Relaxed structures from a DFT study of SiF(CH3)3 adsorbed on W(110)

They can include metastable forms and reference structures, such as a clean host or a free molecule. Learned potentials proposed many of the starting structures, and made any amorphous part.

A slab (C3FH9SiW64), relaxed in rev-vdW-DF2 with the first 32 atoms held:
78
Lattice="10.9878 0 0 -3.6626 10.3594 0 0 0 25" pbc="T T F"
W 0 0 6
W 2.747 0 6
W 5.494 0 6
W 8.241 0 6
W -0.916 2.59 6
W 1.831 2.59 6
W 4.578 2.59 6
W 7.325 2.59 6
W -1.831 5.18 6
W 0.916 5.18 6
W 3.663 5.18 6
W 6.41 5.18 6
W -2.747 7.769 6
W 0 7.769 6
W 2.747 7.769 6
W 5.494 7.769 6
W 0.916 1.295 8.243
W 3.663 1.295 8.243
W 6.41 1.295 8.243
W 9.156 1.295 8.243
W 0 3.885 8.243
W 2.747 3.885 8.243
W 5.494 3.885 8.243
W 8.241 3.885 8.243
W -0.916 6.475 8.243
W 1.831 6.475 8.243
W 4.578 6.475 8.243
W 7.325 6.475 8.243
W -1.831 9.064 8.243
W 0.916 9.064 8.243
W 3.663 9.064 8.243
W 6.41 9.064 8.243
W 2.748 0.001 10.485
W 5.494 0 10.49
W 8.241 0.001 10.489
W -0.913 2.593 10.491
W 1.824 2.595 10.492
W 4.577 2.589 10.486
W 7.323 2.59 10.486
W -1.824 5.174 10.492
W 0.913 5.177 10.493
W 3.664 5.18 10.488
W 6.41 5.181 10.486
W -2.747 7.769 10.486
W 0 7.771 10.487
W 2.746 7.768 10.491
W 5.494 7.77 10.491
W -3.662 10.358 10.487
W 0.911 1.28 12.643
W 9.146 1.281 12.649
W 2.762 3.893 12.643
W 8.227 3.876 12.642
W -0.913 6.492 12.643
W 3.66 1.297 12.657
W 6.405 1.293 12.659
W 0 3.885 12.721
W 5.494 3.885 12.657
W 1.841 6.488 12.651
W 4.583 6.477 12.66
W 7.328 6.473 12.658
W -1.831 9.064 12.656
W 0.916 9.07 12.66
W 3.664 9.066 12.666
W 6.41 9.06 12.66
F 0.056 3.986 15.063
H 0.097 0.96 15.773
H 8.409 2.508 15.813
H 1.589 1.72 16.382
H 8.344 4.176 16.432
Si -0.332 3.283 16.535
C 0.506 1.623 16.553
C 8.8 3.186 16.589
H 0.357 1.127 17.525
H 8.463 2.808 17.568
H 1.464 4.584 17.639
H -0.077 5.476 17.658
C 0.377 4.48 17.771
H 0.191 4.137 18.8

A slab (C3FH9SiW64), relaxed in rev-vdW-DF2 with the first 32 atoms held:
78
Lattice="10.9878 0 0 -3.6626 10.3594 0 0 0 25" pbc="T T F"
W 0 0 6
W 2.747 0 6
W 5.494 0 6
W 8.241 0 6
W -0.916 2.59 6
W 1.831 2.59 6
W 4.578 2.59 6
W 7.325 2.59 6
W -1.831 5.18 6
W 0.916 5.18 6
W 3.663 5.18 6
W 6.41 5.18 6
W -2.747 7.769 6
W 0 7.769 6
W 2.747 7.769 6
W 5.494 7.769 6
W 0.916 1.295 8.243
W 3.663 1.295 8.243
W 6.41 1.295 8.243
W 9.156 1.295 8.243
W 0 3.885 8.243
W 2.747 3.885 8.243
W 5.494 3.885 8.243
W 8.241 3.885 8.243
W -0.916 6.475 8.243
W 1.831 6.475 8.243
W 4.578 6.475 8.243
W 7.325 6.475 8.243
W -1.831 9.064 8.243
W 0.916 9.064 8.243
W 3.663 9.064 8.243
W 6.41 9.064 8.243
W 5.496 0 10.487
W 8.242 0.001 10.486
W -0.917 2.589 10.486
W 1.831 2.592 10.486
W 4.578 2.589 10.489
W 7.325 2.59 10.491
W -1.831 5.179 10.488
W 0.916 5.181 10.486
W 3.663 5.18 10.49
W 6.411 5.181 10.491
W -2.745 7.773 10.493
W -0.008 7.775 10.492
W 2.747 7.769 10.485
W 5.493 7.769 10.488
W -3.655 10.354 10.492
W -0.918 10.356 10.491
W 0.919 1.311 12.641
W 3.672 1.309 12.649
W -0.918 6.458 12.643
W 0.929 9.074 12.643
W 6.395 9.057 12.643
W 6.414 1.296 12.66
W 9.159 1.293 12.658
W 0 3.885 12.657
W 2.747 3.889 12.659
W 5.493 3.884 12.666
W 8.24 3.88 12.66
W 1.829 6.476 12.657
W 4.574 6.472 12.66
W 7.316 6.461 12.652
W -1.83 9.065 12.721
W 3.663 9.064 12.656
F -1.905 8.996 15.066
H 1.043 9.759 15.727
H 2.523 1.576 15.803
H 0.711 8.118 16.34
H 0.899 1.204 16.43
C 0.521 9.188 16.513
Si -1.3 9.562 16.525
C 1.975 1.02 16.581
H 0.975 9.463 17.479
H 2.258 1.441 17.559
H -2.064 7.495 17.656
H 7.659 8.749 17.691
C -2.247 8.572 17.784
H -1.945 8.848 18.806

A slab (C3FH9SiW64), relaxed in rev-vdW-DF2 with the first 32 atoms held:
78
Lattice="10.9878 0 0 -3.6626 10.3594 0 0 0 25" pbc="T T F"
W 0 0 6
W 2.747 0 6
W 5.494 0 6
W 8.241 0 6
W -0.916 2.59 6
W 1.831 2.59 6
W 4.578 2.59 6
W 7.325 2.59 6
W -1.831 5.18 6
W 0.916 5.18 6
W 3.663 5.18 6
W 6.41 5.18 6
W -2.747 7.769 6
W 0 7.769 6
W 2.747 7.769 6
W 5.494 7.769 6
W 0.916 1.295 8.243
W 3.663 1.295 8.243
W 6.41 1.295 8.243
W 9.156 1.295 8.243
W 0 3.885 8.243
W 2.747 3.885 8.243
W 5.494 3.885 8.243
W 8.241 3.885 8.243
W -0.916 6.475 8.243
W 1.831 6.475 8.243
W 4.578 6.475 8.243
W 7.325 6.475 8.243
W -1.831 9.064 8.243
W 0.916 9.064 8.243
W 3.663 9.064 8.243
W 6.41 9.064 8.243
W 0 0 10.49
W 2.746 -0.001 10.485
W 5.494 0.002 10.487
W 8.24 -0.001 10.489
W -0.915 2.591 10.491
W 1.831 2.589 10.487
W 4.578 2.591 10.486
W 7.325 2.59 10.49
W 0.918 5.183 10.493
W 3.655 5.185 10.492
W 6.409 5.179 10.486
W 9.155 5.179 10.487
W -2.746 7.77 10.486
W 0.007 7.764 10.492
W 2.745 7.767 10.491
W 5.496 7.77 10.487
W 2.744 3.868 12.643
W -0.931 6.467 12.643
W 4.591 6.484 12.643
W 0.92 9.08 12.642
W 3.673 9.078 12.65
W 0.915 1.289 12.66
W 3.662 1.295 12.656
W 6.409 1.3 12.659
W 9.155 1.294 12.666
W -0.01 3.871 12.651
W 5.491 3.887 12.658
W 8.236 3.882 12.66
W 1.831 6.475 12.721
W 7.325 6.475 12.657
W -1.829 9.063 12.657
W 6.414 9.066 12.66
F 1.758 6.378 15.061
H 4.433 7.753 15.839
H 1.824 9.406 15.757
H 0.297 8.71 16.355
H 4.427 6.087 16.466
Si 2.152 7.072 16.537
C 1.382 8.764 16.536
C 4.009 7.094 16.614
H 1.541 9.259 17.508
H 0.283 5.856 17.615
H 4.349 7.464 17.595
H 1.783 4.897 17.666
C 1.372 5.912 17.766
H 1.554 6.253 18.797

A slab (C3FH9SiW64), relaxed in rev-vdW-DF2 with the first 32 atoms held:
78
Lattice="10.9878 0 0 -3.6626 10.3594 0 0 0 25" pbc="T T F"
W 0 0 6
W 2.747 0 6
W 5.494 0 6
W 8.241 0 6
W -0.916 2.59 6
W 1.831 2.59 6
W 4.578 2.59 6
W 7.325 2.59 6
W -1.831 5.18 6
W 0.916 5.18 6
W 3.663 5.18 6
W 6.41 5.18 6
W -2.747 7.769 6
W 0 7.769 6
W 2.747 7.769 6
W 5.494 7.769 6
W 0.916 1.295 8.243
W 3.663 1.295 8.243
W 6.41 1.295 8.243
W 9.156 1.295 8.243
W 0 3.885 8.243
W 2.747 3.885 8.243
W 5.494 3.885 8.243
W 8.241 3.885 8.243
W -0.916 6.475 8.243
W 1.831 6.475 8.243
W 4.578 6.475 8.243
W 7.325 6.475 8.243
W -1.831 9.064 8.243
W 0.916 9.064 8.243
W 3.663 9.064 8.243
W 6.41 9.064 8.243
W 0 0.001 10.486
W 8.242 0 10.488
W -0.916 2.59 10.491
W 1.831 2.589 10.486
W 4.578 2.591 10.487
W 7.324 2.588 10.49
W -1.83 5.181 10.49
W 0.916 5.178 10.488
W 3.663 5.181 10.486
W 6.41 5.18 10.491
W 0.002 7.772 10.492
W 2.74 7.775 10.492
W 5.493 7.769 10.486
W 8.239 7.769 10.487
W -0.908 10.354 10.492
W 1.83 10.356 10.492
W 3.666 1.309 12.644
W 1.828 6.457 12.643
W -1.844 9.056 12.643
W 3.678 9.073 12.643
W 0.917 1.294 12.657
W 6.42 1.307 12.651
W 9.161 1.297 12.661
W -0.001 3.879 12.661
W 2.746 3.884 12.656
W 5.494 3.888 12.659
W 8.24 3.885 12.665
W -0.924 6.46 12.651
W 4.575 6.476 12.658
W 7.321 6.473 12.659
W 0.913 9.065 12.72
W 6.41 9.065 12.656
F 0.995 9.001 15.071
H 3.374 1.409 15.742
H -2.041 9.242 15.754
H 5.04 1.366 16.371
H -1.419 7.704 16.404
C 4.02 0.985 16.53
C -1.416 8.795 16.546
Si 0.31 9.486 16.522
H 3.658 1.371 17.497
H -1.9 9.015 17.512
H 1.44 7.621 17.696
H 2.459 9.081 17.683
C 1.428 8.716 17.795
H 1.089 8.962 18.813

A slab (C3FH9SiW64), relaxed in rev-vdW-DF2 with the first 32 atoms held:
78
Lattice="10.9878 0 0 -3.6626 10.3594 0 0 0 25" pbc="T T F"
W 0 0 6
W 2.747 0 6
W 5.494 0 6
W 8.241 0 6
W -0.916 2.59 6
W 1.831 2.59 6
W 4.578 2.59 6
W 7.325 2.59 6
W -1.831 5.18 6
W 0.916 5.18 6
W 3.663 5.18 6
W 6.41 5.18 6
W -2.747 7.769 6
W 0 7.769 6
W 2.747 7.769 6
W 5.494 7.769 6
W 0.916 1.295 8.243
W 3.663 1.295 8.243
W 6.41 1.295 8.243
W 9.156 1.295 8.243
W 0 3.885 8.243
W 2.747 3.885 8.243
W 5.494 3.885 8.243
W 8.241 3.885 8.243
W -0.916 6.475 8.243
W 1.831 6.475 8.243
W 4.578 6.475 8.243
W 7.325 6.475 8.243
W -1.831 9.064 8.243
W 0.916 9.064 8.243
W 3.663 9.064 8.243
W 6.41 9.064 8.243
W 5.496 0 10.487
W 8.241 0.001 10.486
W 1.831 2.592 10.486
W 4.578 2.589 10.489
W 7.325 2.59 10.491
W 10.071 2.589 10.486
W -1.831 5.179 10.488
W 0.916 5.181 10.486
W 3.663 5.18 10.49
W 6.411 5.181 10.491
W -2.745 7.773 10.493
W -0.008 7.775 10.492
W 2.747 7.769 10.485
W 5.493 7.769 10.487
W -3.655 10.354 10.492
W -0.918 10.356 10.491
W 0.919 1.311 12.642
W 3.672 1.309 12.649
W -0.918 6.458 12.643
W 0.928 9.074 12.643
W 6.394 9.057 12.643
W 6.414 1.296 12.66
W 9.159 1.293 12.658
W 0 3.885 12.657
W 2.747 3.89 12.659
W 5.493 3.884 12.666
W 8.24 3.88 12.66
W 1.829 6.476 12.657
W 4.573 6.472 12.66
W 7.315 6.461 12.652
W -1.831 9.065 12.721
W 3.663 9.064 12.656
F -1.913 8.989 15.064
H 2.35 1.594 15.818
H 0.98 9.884 15.77
H 0.742 1.142 16.43
H 0.718 8.229 16.378
C 0.476 9.29 16.55
Si -1.361 9.576 16.535
C 1.823 1.012 16.591
H 0.903 9.584 17.522
H 2.076 1.446 17.572
H -2.047 7.466 17.637
H 7.621 8.661 17.664
C -2.279 8.533 17.773
H -2.005 8.812 18.801
